Crystal record: RbYOSe (Pmm2)

RbYOSe was derived from KLaOSe (Pmm2; itself a randomly generated crystal) by replacing K by Rb, then replacing La by Y.

How was it computed?
We optimised the atoms and lattice with plane-wave PBEsol, keeping the symmetry. We then ran the hybrid HSEsol on the result. For comparison we relaxed it with the machine-learned potential MACE-MPA-0.

Computing times, on virtual CPUs of a shared Intel Xeon (Granite Rapids) server
Method | k-points | One run
PBEsol | 9×7×7 | 76 s on 1 CPU
r2SCAN | 9×7×7 | 74 s on 1 CPU
HSEsol | 5×4×4 | 2.9 min on 1 CPU
MACE-MPA-0 | n/a | under 1 s on 1 CPU
One run is the wall time to compute the 4-atom cell from scratch, at fixed geometry with those k-points, plus any analysis of its bands, orbitals and charges, which differs between methods.

The cell's proportions changed by 43% as it relaxed. A machine-learned potential finds that this structure, once disturbed, distorts and gains at least 118 meV per atom.

Where are the atoms?
The crystal is orthorhombic (Pmm2). Its primitive cell in JSON:
{"lattice_angstrom": [[3.7648, 0.0, 0.0], [0.0, 4.6246, 0.0], [0.0, 0.0, 6.7694]], "species": ["O", "Rb", "Se", "Y"], "fractional": [[0.5, 0.0, 0.8154], [0.5, 0.5, 0.5699], [0.0, 0.5, 0.1777], [0.0, 0.0, 0.9669]]}

Rb has 2 O at 2.85 and 2 Se at 3.25 Å; Y has 2 O at 2.14 and 2 Se at 2.72 Å.

What does the calculation predict?
Band gap (eV): PBEsol gives 0.77, HSEsol gives 1.59
Formation energy (eV/atom): PBEsol gives −1.970, MACE-MPA-0 gives −2.039
Volume per atom (Å³): PBEsol gives 29.46, MACE-MPA-0 gives 30.48
Harmonic-mean electron mass (m_e): PBEsol gives 0.375
Highest TO phonon at Γ (cm⁻¹): PBEsol gives 414, MACE-MPA-0 gives 391

In PBEsol the gap is direct; the valence edge is mainly Se p.

What is known of its stability?
At 0 K, PBEsol finds almost no stiffness against one strain.